Relaxed surfaces of SrO2Ge8 (P-3m1)

Miller indices refer to the conventional cell with roughly a = 4.0 Å, c = 16.4 Å. A slab's termination, or an adsorbate's site, needn't be the most stable one. Unless it was free, the lattice is the bulk crystal's, which may come from another functional.

A (10-11) slab (48 Ge, 12 O and 6 Sr atoms), relaxed in r2SCAN:
66
Lattice="8.0062 0 0 2.0016 16.8567 0 0 0 25.6533" pbc="T T F"
Ge 3.706 13.062 7.42
Ge 2.166 7.619 7.958
Ge 8.956 12.795 8.048
O 3.953 14.536 8.375
O 8.274 14.336 8.48
Ge 5.41 2.734 8.765
Ge 6.087 7.694 8.787
Ge 8.256 8.811 9.175
Ge 3.962 8.889 9.263
Ge 2.059 5.355 9.409
Ge 3.043 3.087 9.471
Ge 5.967 5.176 9.503
Ge 4 11.427 9.515
Sr 6.089 15.197 9.459
Sr 2.111 15.558 9.629
Ge 7.936 11.248 9.687
O 7.954 16.423 10.68
Ge 8.033 5.396 10.806
O 4.207 16.413 10.789
Ge 5.938 1.347 10.97
Ge 4.025 5.505 10.964
Ge 5.93 11.948 11.037
Ge 2.039 12.042 10.959
Ge 2.17 1.313 11.17
Ge 7.857 7.759 11.403
O 6.021 13.713 11.436
O 2.019 13.806 11.407
Ge 3.871 7.881 11.498
Ge 8.017 1.764 12.273
Ge 4.128 1.755 12.589
Ge 5.894 8.401 12.722
Ge 1.836 8.499 12.652
Sr 4.03 14.728 12.833
Sr 7.975 14.708 12.783
Ge 8.104 4.113 12.85
Ge 4.175 4.127 12.968
Ge 1.896 10.872 13.099
Ge 5.985 10.752 13.229
Ge 2.108 4.725 14.065
O 1.981 15.666 14.14
Ge 6.181 4.784 14.226
O 5.997 15.678 14.233
Ge 7.98 0.6 14.47
Ge 3.925 11.255 14.466
Ge 1.976 7.088 14.628
Ge 7.976 11.239 14.596
Ge 4.098 0.565 14.727
Ge 5.985 7.16 14.796
O 7.846 13.025 14.849
O 3.968 12.999 14.891
Ge 2 1.323 15.856
Sr 1.858 13.936 15.991
Ge 6.13 1.146 16.092
Ge 8.044 7.438 16.09
Ge 2.996 9.483 16.125
Ge 3.944 7.192 16.186
Sr 5.926 14.174 16.162
Ge 2.005 3.778 16.316
Ge 5.786 3.664 16.436
Ge 7.879 4.92 16.829
Ge 8.615 9.88 16.799
O 3.747 15.127 17.107
O 8.013 14.919 17.258
Ge 3.006 16.644 17.537
Ge 3.87 4.915 17.622
Ge 8.315 16.396 18.202

A (10-11) slab (24 Ge, 6 O and 3 Sr atoms), relaxed in r2SCAN:
33
Lattice="4.0031 0 0 2.0016 16.8567 0 0 0 26.2379" pbc="T T F"
O 2.002 0.969 8.27
Ge 2.002 2.658 8.381
Ge 4.003 8.632 8.612
Ge 4.003 3.714 9.255
Ge 2.002 9.834 9.617
Ge 4.003 6.205 9.81
Sr 4.003 16.078 9.845
Ge 2.002 12.363 9.871
O 4.003 0.185 10.92
Ge 2.002 6.286 11.223
Ge 4.003 1.959 11.307
Ge 4.003 12.75 11.362
Ge 2.002 8.672 11.796
O 4.003 14.527 11.786
Ge 2.002 2.418 12.664
Ge 2.002 4.799 13.149
Ge 4.003 9.206 13.088
Sr 2.002 15.431 13.119
Ge 4.003 11.587 13.574
Ge 4.003 5.333 14.442
O 4.003 16.334 14.452
Ge 2.002 1.255 14.876
Ge 2.002 12.045 14.93
Ge 4.003 7.719 15.015
O 2.002 13.82 15.318
Ge 4.003 1.642 16.367
Ge 2.002 7.8 16.428
Sr 4.003 14.783 16.393
Ge 4.003 4.17 16.621
Ge 2.002 10.291 16.983
Ge 2.002 5.372 17.626
Ge 4.003 11.347 17.857
O 4.003 13.035 17.968

A (10-10) slab (48 Ge, 12 O and 6 Sr atoms), relaxed in r2SCAN:
66
Lattice="8.0062 0 0 0 16.4963 0 0 0 24.6448" pbc="T T F"
Ge 4.286 13.97 7.266
Ge 4.644 3.588 7.662
Ge 7.275 3.598 7.684
Ge 7.136 13.832 7.89
O 4.045 15.588 7.918
O 7.794 15.43 8.039
Ge 4.002 5.795 8.253
Ge 7.932 5.797 8.302
Ge 1.942 9.501 8.293
Ge 1.979 7.045 8.899
Ge 5.957 7.067 8.931
Sr 1.943 16.469 8.949
Sr 5.915 0.297 8.971
Ge 5.936 9.437 9.355
Ge 4.014 12.839 9.67
Ge 3.767 10.386 9.806
Ge 0.143 10.274 9.885
Ge 0.103 12.718 9.881
O 0.021 1.216 10.083
O 3.882 1.23 10.099
Ge 3.973 3.02 10.064
Ge 7.934 3.005 10.072
Ge 5.993 13.581 10.942
Ge 2.092 13.582 11.053
O 6.002 15.375 11.064
Ge 1.954 3.777 11.211
Ge 2.012 6.194 11.243
O 2 15.367 11.151
Ge 6.007 6.162 11.297
Ge 5.955 3.726 11.355
Ge 0.061 9.462 12.228
Ge 4.043 9.467 12.164
Sr 4.019 0.01 12.296
Sr 7.996 16.494 12.303
Ge 0.017 7.028 12.392
Ge 4.012 7.02 12.425
Ge 6.073 12.728 13.227
Ge 6.046 10.305 13.297
Ge 2.063 10.316 13.373
Ge 2.064 12.745 13.4
O 1.997 1.092 13.48
O 6.007 1.161 13.517
Ge 1.997 2.885 13.524
Ge 5.906 2.945 13.679
Ge 4.144 13.475 14.516
Ge 7.994 13.479 14.534
O 0 15.269 14.52
O 4.166 15.265 14.477
Ge 7.975 3.779 14.718
Ge 0.18 6.211 14.739
Ge 3.773 6.12 14.784
Ge 3.88 3.653 14.928
Ge 5.965 7.04 15.254
Sr 2.125 16.181 15.584
Sr 6.091 0.013 15.691
Ge 6.005 9.417 15.67
Ge 2.034 9.454 15.713
Ge 1.981 7.003 16.317
Ge 4.062 10.71 16.346
Ge 7.983 10.687 16.313
O 0.276 1.069 16.539
O 3.973 0.896 16.669
Ge 0.987 2.645 16.681
Ge 4.711 12.923 16.943
Ge 7.345 12.891 16.926
Ge 3.71 2.517 17.329

A (01-12) slab (32 Ge, 8 O and 4 Sr atoms), relaxed in r2SCAN:
44
Lattice="4.0031 0 0 0 17.8942 0 0 0 26.3421" pbc="T T F"
Ge 0 8.914 7.419
Ge 0 1.673 7.996
Ge 2.002 12.251 7.971
O 0 15.257 8.04
Ge 0 13.546 8.39
Sr 2.002 16.645 8.547
Ge 2.002 5.378 8.601
Ge 2.002 9.882 8.57
Ge 0 6.775 8.705
Ge 2.002 3.02 9.006
O 0 0.24 9.109
Ge 0 13.487 10.915
Ge 2.002 10.096 11.041
O 2.002 16.39 11.017
Ge 0 6.628 11.237
Ge 2.002 3.161 11.48
Sr 0 0.048 11.594
Ge 2.002 14.724 11.656
Ge 0 11.247 11.868
Ge 2.002 7.84 12.016
O 2.002 1.524 12.19
Ge 0 4.394 12.226
Ge 2.002 14.843 14.116
O 0 17.713 14.152
Ge 0 11.398 14.326
Ge 2.002 7.991 14.474
Sr 2.002 1.296 14.748
Ge 0 4.514 14.686
Ge 0 16.076 14.862
Ge 2.002 12.609 15.105
O 0 2.847 15.325
Ge 0 9.142 15.301
Ge 2.002 5.751 15.428
O 2.002 1.103 17.233
Ge 0 16.217 17.336
Ge 2.002 12.463 17.637
Ge 0 13.859 17.741
Sr 0 2.593 17.795
Ge 0 9.355 17.773
Ge 2.002 5.692 17.952
O 2.002 3.981 18.302
Ge 2.002 17.564 18.346
Ge 0 6.986 18.371
Ge 2.002 10.323 18.923

A (01-12) slab (32 Ge, 8 O and 4 Sr atoms), relaxed in r2SCAN:
44
Lattice="4.0031 0 0 0 17.8942 0 0 0 26.3421" pbc="T T F"
Ge 0 8.938 7.44
Ge 2.002 12.287 7.912
O 0 15.284 8.05
Ge 0 1.76 8.076
Ge 0 13.567 8.384
Ge 2.002 5.396 8.57
Ge 2.002 9.93 8.569
Sr 2.002 16.667 8.551
Ge 0 6.785 8.7
Ge 2.002 3.037 9.008
O 0 0.268 9.11
Ge 0 13.493 10.905
Ge 2.002 10.1 11.045
O 2.002 16.4 11.018
Ge 0 6.63 11.231
Ge 2.002 3.161 11.487
Sr 0 0.046 11.595
Ge 2.002 14.731 11.654
Ge 0 11.256 11.868
Ge 2.002 7.845 12.013
O 2.002 1.524 12.192
Ge 0 4.399 12.226
Ge 2.002 14.839 14.116
O 0 17.713 14.15
Ge 0 11.393 14.329
Ge 2.002 7.981 14.474
Sr 2.002 1.298 14.747
Ge 0 4.507 14.688
Ge 0 16.076 14.855
Ge 2.002 12.607 15.111
O 0 2.838 15.324
Ge 0 9.138 15.297
Ge 2.002 5.745 15.437
O 2.002 1.075 17.232
Ge 0 16.2 17.334
Ge 2.002 12.452 17.643
Sr 0 2.571 17.792
Ge 0 9.307 17.773
Ge 0 13.841 17.773
Ge 2.002 5.67 17.958
O 2.002 3.953 18.292
Ge 2.002 17.477 18.266
Ge 0 6.951 18.43
Ge 2.002 10.3 18.902

A (10-12) slab (64 Ge, 16 O and 8 Sr atoms), relaxed in r2SCAN:
88
Lattice="8.0062 0 0 0 17.8942 0 0 0 28.1839" pbc="T T F"
Ge 6.622 4.199 7.865
Ge 1.893 9.136 7.945
Sr 7.998 17.838 7.984
Ge 0.39 14.437 8.389
Ge 0.998 4.434 8.596
Ge 5.964 9.038 8.785
Ge 1.974 6.664 8.979
Ge 6.061 6.43 9.087
Ge 3.009 14.147 9.073
O 6.229 0.733 9.224
O 1.718 0.761 9.253
Ge 3.79 10.038 9.393
Ge 0.081 10.147 9.444
O 0.034 15.929 9.396
O 3.747 15.582 9.699
Ge 6.104 2.431 9.768
Ge 1.893 2.397 9.914
Ge 0.065 12.591 10.199
Ge 3.977 6.418 10.402
Ge 4.031 12.321 10.369
Ge 0.025 6.539 10.543
Sr 5.885 16.485 10.79
Sr 1.915 16.691 10.982
Ge 4.031 2.57 11.129
Ge 7.946 2.589 11.388
Ge 4.11 8.635 11.416
Ge 0.116 8.775 11.491
Ge 6.083 12.888 11.693
Ge 1.959 12.865 11.815
Ge 3.972 4.77 12.183
Ge 7.971 4.829 12.264
O 5.986 14.508 12.447
O 4.005 17.147 12.388
O 7.855 17.109 12.397
O 1.99 14.524 12.508
Ge 6.091 9.028 12.786
Ge 2.127 9.08 12.805
Ge 3.995 0.925 13.017
Ge 7.903 0.851 13.116
Ge 1.985 5.13 13.576
Ge 5.963 5.144 13.568
Ge 6.086 11.309 13.608
Ge 2.06 11.323 13.729
Sr 4.028 15.2 14.043
Sr 7.99 15.202 14.083
Ge 1.951 1.185 14.398
Ge 5.932 1.2 14.519
Ge 2.027 7.378 14.551
Ge 6.055 7.365 14.559
Ge 4.115 11.658 15.011
Ge 0.017 11.583 15.11
Ge 1.885 3.429 15.321
Ge 5.927 3.48 15.341
O 2.022 15.879 15.618
O 0.006 13.256 15.739
O 4.163 13.293 15.729
O 6.031 15.895 15.68
Ge 0.04 7.739 15.944
Ge 4.047 7.679 15.863
Ge 2.053 17.538 16.312
Ge 5.934 17.515 16.434
Ge 3.895 3.733 16.636
Ge 7.907 3.874 16.711
Ge 4.072 9.919 16.738
Ge 7.987 9.938 16.997
Sr 2.096 13.711 17.145
Sr 6.133 13.918 17.337
Ge 3.987 5.969 17.583
Ge 0.034 6.09 17.725
Ge 7.987 0.187 17.758
Ge 3.947 17.812 17.928
Ge 2.118 10.112 18.213
Ge 5.913 10.078 18.359
O 0.265 14.821 18.428
Ge 3.93 2.362 18.683
Ge 0.222 2.471 18.734
O 3.978 14.474 18.731
O 2.293 11.747 18.874
O 5.788 11.775 18.902
Ge 5.957 6.079 19.04
Ge 2.037 5.844 19.147
Ge 1.002 16.256 19.054
Ge 6.053 3.47 19.342
Ge 3.013 8.075 19.531
Ge 3.622 15.966 19.738
Sr 4.02 12.564 20.143
Ge 2.119 3.373 20.182
Ge 5.396 8.31 20.262

A (10-13) slab (64 Ge, 16 O and 8 Sr atoms), relaxed in r2SCAN:
88
Lattice="8.0062 0 0 2.0016 19.5012 0 0 0 27.1304" pbc="T T F"
Ge 2.38 15.958 7.931
Ge 2.634 11.782 8.024
Sr 2 19.321 8.078
Ge 6.641 7.637 8.225
Ge 1.419 3.678 8.435
Ge 4.973 15.592 8.563
Ge 5.001 11.599 8.838
Ge 1.049 7.753 9.03
Ge 7.01 3.722 9.185
O 2.01 17.235 9.183
Ge 2.191 13.877 9.403
O 5.73 16.892 9.414
O 6.214 0.241 9.502
O 1.711 0.319 9.506
Ge 6.083 13.623 9.532
Ge 6.039 9.579 9.726
Ge 2.048 9.92 9.651
Ge 1.925 5.651 9.941
Ge 6.15 5.875 9.982
Ge 1.844 1.94 10.218
Ge 5.975 1.803 10.278
Sr 7.865 17.551 10.631
Ge 8.173 13.912 10.885
Sr 3.898 17.76 10.878
Ge 8.029 9.994 11.123
Ge 4.008 13.925 11.068
Ge 3.987 9.763 11.178
Ge 4.018 5.863 11.275
Ge 3.9 1.958 11.587
Ge 8.048 5.93 11.551
Ge 7.977 2.026 11.806
O 8.031 15.377 11.898
O 4.01 15.406 12.062
O 5.976 18.016 12.322
Ge 8.147 12.014 12.442
O 1.857 18.032 12.352
Ge 4.085 11.889 12.487
Ge 3.962 7.882 12.71
Ge 8.059 8.068 12.701
Ge 4.005 4.018 12.915
Ge 8.004 4.061 13.116
Ge 3.923 0.069 13.197
Ge 7.854 0.047 13.288
Sr 6.036 15.79 13.542
Sr 1.97 15.816 13.588
Ge 6.157 12.058 13.842
Ge 2.082 12.036 13.934
Ge 6.006 8.045 14.014
Ge 2 8.087 14.215
Ge 5.952 4.038 14.429
Ge 2.043 4.224 14.42
Ge 1.919 0.216 14.643
Ge 5.864 0.091 14.688
O 2.03 13.591 14.809
O 6.149 13.575 14.779
O 3.997 16.201 15.068
O 7.982 16.23 15.232
Ge 6.034 10.08 15.324
Ge 2.105 10.147 15.543
Ge 5.962 6.175 15.58
Ge 1.987 6.243 15.855
Ge 5.982 2.112 16.007
Ge 2.018 2.343 15.953
Ge 3.999 17.682 16.062
Ge 7.84 17.694 16.246
Sr 4.108 13.847 16.253
Sr 8.147 14.056 16.499
Ge 4.161 10.166 16.913
Ge 8.036 10.302 16.853
Ge 7.861 6.231 17.149
Ge 4.08 6.455 17.189
Ge 7.972 2.527 17.405
Ge 3.957 2.186 17.479
O 4.294 11.786 17.625
O 7.797 11.864 17.628
Ge 1.923 17.983 17.598
O 2.276 14.715 17.716
Ge 5.816 17.73 17.727
Ge 7.001 8.384 17.945
O 5.996 14.372 17.947
Ge 4.955 4.352 18.1
Ge 1.004 0.506 18.293
Ge 3.033 16.015 18.567
Ge 4.586 8.427 18.695
Ge 7.37 4.469 18.905
Ge 3.371 0.324 19.107
Sr 6.006 12.286 19.052
Ge 5.626 15.649 19.2

A (01-13) slab (32 Ge, 8 O and 4 Sr atoms), relaxed in r2SCAN with the first 18 atoms held:
44
Lattice="4.0031 0 0 -2.0016 19.5012 0 0 0 26.5903" pbc="T T F"
Ge 2.002 7.789 11.4
Ge 2.002 3.097 11.626
O 0 17.916 11.846
Sr 0 0 12.213
Ge 0 4.406 12.167
Ge 2.002 15.095 12.258
O 2.002 1.585 12.579
Ge 0 16.404 12.799
Ge 0 11.712 13.025
Ge 2.002 13.022 13.565
Ge 2.002 8.328 13.793
Ge 0 9.638 14.333
Ge 0 4.946 14.559
O 0 0.264 14.778
Sr 2.002 1.849 15.145
Ge 2.002 6.255 15.1
Ge 0 16.944 15.191
O 0 3.434 15.512
Ge 2.002 5.109 7.485
Ge 2.002 8.225 7.723
Ge 0 6.489 8.437
Ge 0 1.574 8.904
Ge 2.002 2.987 9.062
O 2.002 16.283 9.166
Ge 0 13.259 9.266
Sr 0 17.686 9.415
O 2.002 19.457 9.62
Ge 2.002 14.61 9.784
Ge 2.002 9.716 9.881
Ge 0 11.098 10.491
Ge 0 6.488 10.883
Ge 2.002 18.245 15.698
Ge 2.002 13.557 16.102
Ge 0 14.992 16.661
Ge 0 10.229 16.794
Ge 2.002 6.623 17.572
Ge 2.002 11.541 17.577
O 2.002 1.768 17.714
Ge 0 8.008 17.898
Sr 0 3.529 17.954
O 2.002 4.961 18.191
Ge 2.002 18.14 18.182
Ge 2.002 0.272 18.701
Ge 0 16.426 18.854

A (01-13) slab (32 Ge, 8 O and 4 Sr atoms), relaxed in r2SCAN with the first 18 atoms held:
44
Lattice="4.0031 0 0 -2.0016 19.5012 0 0 0 26.5903" pbc="T T F"
Ge 2.002 7.789 11.4
Ge 2.002 3.097 11.626
O 0 17.916 11.846
Sr 0 0 12.213
Ge 0 4.406 12.167
Ge 2.002 15.095 12.258
O 2.002 1.585 12.579
Ge 0 16.404 12.799
Ge 0 11.712 13.025
Ge 2.002 13.022 13.565
Ge 2.002 8.328 13.793
Ge 0 9.638 14.333
Ge 0 4.946 14.559
O 0 0.264 14.778
Sr 2.002 1.849 15.145
Ge 2.002 6.255 15.1
Ge 0 16.944 15.191
O 0 3.434 15.512
Ge 2.002 5.1 7.504
Ge 2.002 8.23 7.727
Ge 0 6.495 8.438
Ge 0 1.567 8.883
Ge 2.002 2.983 9.071
O 2.002 16.287 9.171
Ge 0 13.265 9.261
Sr 0 17.694 9.417
O 2.002 19.459 9.621
Ge 2.002 14.614 9.784
Ge 2.002 9.719 9.885
Ge 0 11.106 10.488
Ge 0 6.488 10.888
Ge 2.002 18.251 15.713
Ge 2.002 13.606 16.102
Ge 0 15.009 16.675
Ge 0 10.197 16.807
Ge 2.002 11.513 17.454
Ge 2.002 6.622 17.576
O 2.002 1.781 17.705
Ge 0 7.99 17.943
Sr 0 3.517 17.956
O 2.002 4.962 18.192
Ge 2.002 18.167 18.193
Ge 2.002 0.321 18.751
Ge 0 16.481 18.851

A (11-20) slab (48 Ge, 12 O and 6 Sr atoms), relaxed in r2SCAN:
66
Lattice="6.9336 0 0 0 16.4963 0 0 0 25.4078" pbc="T T F"
Ge 4.871 3.567 7.344
Ge 2.063 12.929 7.344
Ge 0.196 6.997 7.377
Ge 6.738 9.5 7.377
Sr 0 0 7.991
O 2.15 1.279 8.035
Ge 5.031 5.958 8.036
Ge 1.903 10.538 8.036
O 4.784 15.218 8.035
Ge 2.585 2.958 8.117
Ge 4.348 13.538 8.117
Ge 1.029 6.289 9.627
Ge 3.411 7.013 9.556
Ge 3.522 9.483 9.556
Ge 5.905 10.208 9.627
Ge 5.695 2.923 9.657
Ge 1.238 13.573 9.657
Sr 3.467 0 9.781
O 5.771 1.13 9.781
Ge 1.045 3.867 9.762
Ge 5.888 12.63 9.762
O 1.162 15.366 9.781
Ge 4.57 6.245 11.644
Ge 2.364 10.252 11.644
O 2.286 1.177 11.725
Ge 2.269 2.965 11.729
Ge 4.579 3.794 11.668
Ge 6.902 7.032 11.716
Ge 0.032 9.464 11.716
Ge 2.354 12.703 11.668
Ge 4.665 13.531 11.729
O 4.648 15.319 11.725
Sr 0 0 11.759
Sr 3.467 0 13.649
O 5.753 1.177 13.683
Ge 5.735 2.965 13.678
Ge 1.113 3.794 13.739
Ge 3.435 7.032 13.692
Ge 3.499 9.464 13.692
Ge 5.821 12.703 13.739
Ge 1.198 13.531 13.678
O 1.181 15.319 13.683
Ge 1.103 6.245 13.763
Ge 5.831 10.252 13.763
Sr 0 0 15.626
O 2.304 1.13 15.627
Ge 4.512 3.867 15.646
Ge 2.422 12.63 15.646
O 4.629 15.366 15.627
Ge 2.228 2.923 15.751
Ge 4.496 6.289 15.781
Ge 2.438 10.208 15.781
Ge 4.705 13.573 15.751
Ge 6.878 7.013 15.851
Ge 0.055 9.483 15.851
Ge 6.052 2.958 17.291
Ge 0.881 13.538 17.291
Sr 3.467 0 17.417
O 5.617 1.279 17.372
Ge 1.564 5.958 17.372
Ge 5.37 10.538 17.372
O 1.317 15.218 17.372
Ge 3.663 6.997 18.031
Ge 3.271 9.5 18.031
Ge 1.404 3.567 18.064
Ge 5.53 12.929 18.064

A (11-21) slab (48 Ge, 12 O and 6 Sr atoms), relaxed in r2SCAN:
66
Lattice="6.9336 0 0 3.4668 16.6173 0 0 0 27.0266" pbc="T T F"
Ge 7.079 8.461 7.795
Ge 8.956 12.65 7.781
Ge 8.834 10.151 8.322
Ge 1.221 3.631 8.448
Ge 4.324 13.25 8.603
O 4.739 14.936 8.73
Sr 6.896 16.281 8.802
O 5.601 0.955 8.979
Ge 7.959 6.199 9.08
Ge 5.992 2.639 9.2
Ge 3.424 6.681 9.331
Ge 3.593 9.06 9.695
Ge 5.983 9.744 9.752
Ge 5.916 12.17 10.106
Ge 8.169 13.183 10.151
O 8.056 14.961 10.441
O 2.22 0.73 10.575
Sr 3.443 16.099 10.567
Ge 2.111 2.536 10.682
Ge 4.465 3.323 10.977
Ge 4.634 5.735 11.216
Ge 6.982 6.478 11.332
Ge 6.986 8.864 11.773
Ge 2.361 9.702 11.811
Ge 9.297 12.144 12.08
Ge 4.694 12.925 12.197
O 4.691 14.715 12.352
Sr 6.919 15.935 12.561
O 5.759 0.404 12.667
Ge 5.706 2.19 12.845
Ge 1.093 3.008 12.886
Ge 1.134 5.422 13.214
Ge 3.434 6.267 13.318
Ge 3.499 8.663 13.708
Ge 5.799 9.508 13.813
Ge 5.84 11.922 14.14
Ge 8.162 12.739 14.182
O 8.108 14.526 14.359
Sr 3.481 15.612 14.465
O 2.243 0.215 14.674
Ge 2.24 2.005 14.83
Ge 4.57 2.786 14.947
Ge 4.572 5.228 15.216
Ge 6.881 6.065 15.253
Ge 6.885 8.451 15.695
Ge 2.3 9.194 15.811
Ge 2.468 11.607 16.049
Ge 4.822 12.393 16.345
O 4.713 14.2 16.452
Sr 6.957 15.448 16.459
O 9.278 16.586 16.586
Ge 5.698 1.747 16.876
Ge 1.018 2.759 16.921
Ge 7.884 5.186 17.275
Ge 3.34 5.869 17.331
Ge 3.509 8.248 17.695
Ge 7.875 12.291 17.827
Ge 5.908 8.73 17.947
O 8.266 13.974 18.048
Sr 3.504 15.266 18.225
O 5.661 16.611 18.296
Ge 2.61 1.679 18.423
Ge 5.712 11.299 18.579
Ge 5.033 4.779 18.705
Ge 4.911 2.279 19.245
Ge 6.788 6.469 19.232
